Relaxed structures: Fm-3m SrS(100) on I4/mmm Ba2ZrO4(001)

1 cell of SrS(100) on 1 of Ba2ZrO4(001), with [01-1] along [010]; the film is strained by −1.8% and −1.8% in the plane and +0.8% along its normal. The learned potential PET-MAD placed the film on the substrate, for up to three pairs of terminations. DFT then relaxed up to 6 Å on each side of the interface, with the rest of the substrate held and the rest of the film rigid, and the same atoms of each slab alone.

The interface (6 Ba, 12 O, 6 S, 6 Sr and 3 Zr atoms), relaxed in r2SCAN+rVV10:
33
Lattice="4.1816 0 0 0 4.1816 0 0 0 50.4" pbc="T T F"
O 4.17 0.004 7.451
Ba 2.094 2.093 7.569
Zr 4.179 0.002 9.515
O 4.175 2.093 9.521
O 2.086 4.179 9.518
Ba 2.088 2.091 11.524
O 4.176 0.008 11.665
O 2.091 2.091 14.128
Ba 0 0 14.264
O 2.091 0 16.247
O 0 2.091 16.247
Zr 2.091 2.091 16.247
Ba 0 0 18.229
O 2.091 2.091 18.365
O 0.006 4.178 20.846
Ba 2.092 2.09 20.972
O 0.005 2.088 22.953
Zr 0.004 4.179 22.972
O 2.095 4.178 22.953
Ba 2.094 2.088 24.874
O 0.005 4.179 25.091
Sr 0.004 4.178 27.737
S 2.095 2.087 27.893
S 0.004 4.179 30.829
Sr 2.096 2.088 30.87
S 2.095 2.087 33.874
Sr 0.004 4.178 33.874
Sr 2.095 2.087 36.912
S 0.004 4.178 36.912
S 2.099 2.092 39.933
Sr 0.008 4.181 39.95
Sr 2.1 2.09 42.912
S 0.009 0.001 42.955

The strained slab of Fm-3m SrS(100) alone (6 S and 6 Sr atoms), relaxed in r2SCAN+rVV10:
12
Lattice="4.1816 0 0 0 4.1816 0 0 0 28.8" pbc="T T F"
S 2.103 2.088 6.836
Sr 0.01 4.179 6.882
Sr 2.097 2.086 9.844
S 0.003 4.179 9.861
S 2.094 2.086 12.884
Sr 0.003 4.176 12.884
Sr 2.094 2.086 15.921
S 0.003 4.176 15.921
S 2.098 2.091 18.942
Sr 0.007 4.18 18.959
Sr 2.099 2.089 21.921
S 0.008 4.181 21.964
